Relaxed crystal structures

Nd4Cu2O7 (C2/m), relaxed in r2SCAN+U:
{"group": "C2/m", "cell": {"a": 12.716, "b": 3.789, "c": 8.487, "beta": 109.54}, "sites": [["Nd", "4i", 0.3415, 0, 0.6817], ["Nd", "4i", 0.358, 0, 0.1659], ["Cu", "2a", 0, 0, 0], ["Cu", "2c", 0, 0, 0.5], ["O", "2b", 0, 0.5, 0], ["O", "4i", 0.0101, 0, 0.2907], ["O", "4i", 0.2524, 0, 0.8804], ["O", "4i", 0.2756, 0, 0.3848]]}

CaCu2O4 (I41/amd), relaxed in r2SCAN+U:
{"group": "I4_1/amd", "origin": 2, "cell": {"a": 5.437, "c": 12.274}, "sites": [["Cu", "8c", 0, 0, 0], ["Ca", "4b", 0, 0.25, 0.375], ["O", "16h", 0, 0.0267, 0.7611]]}
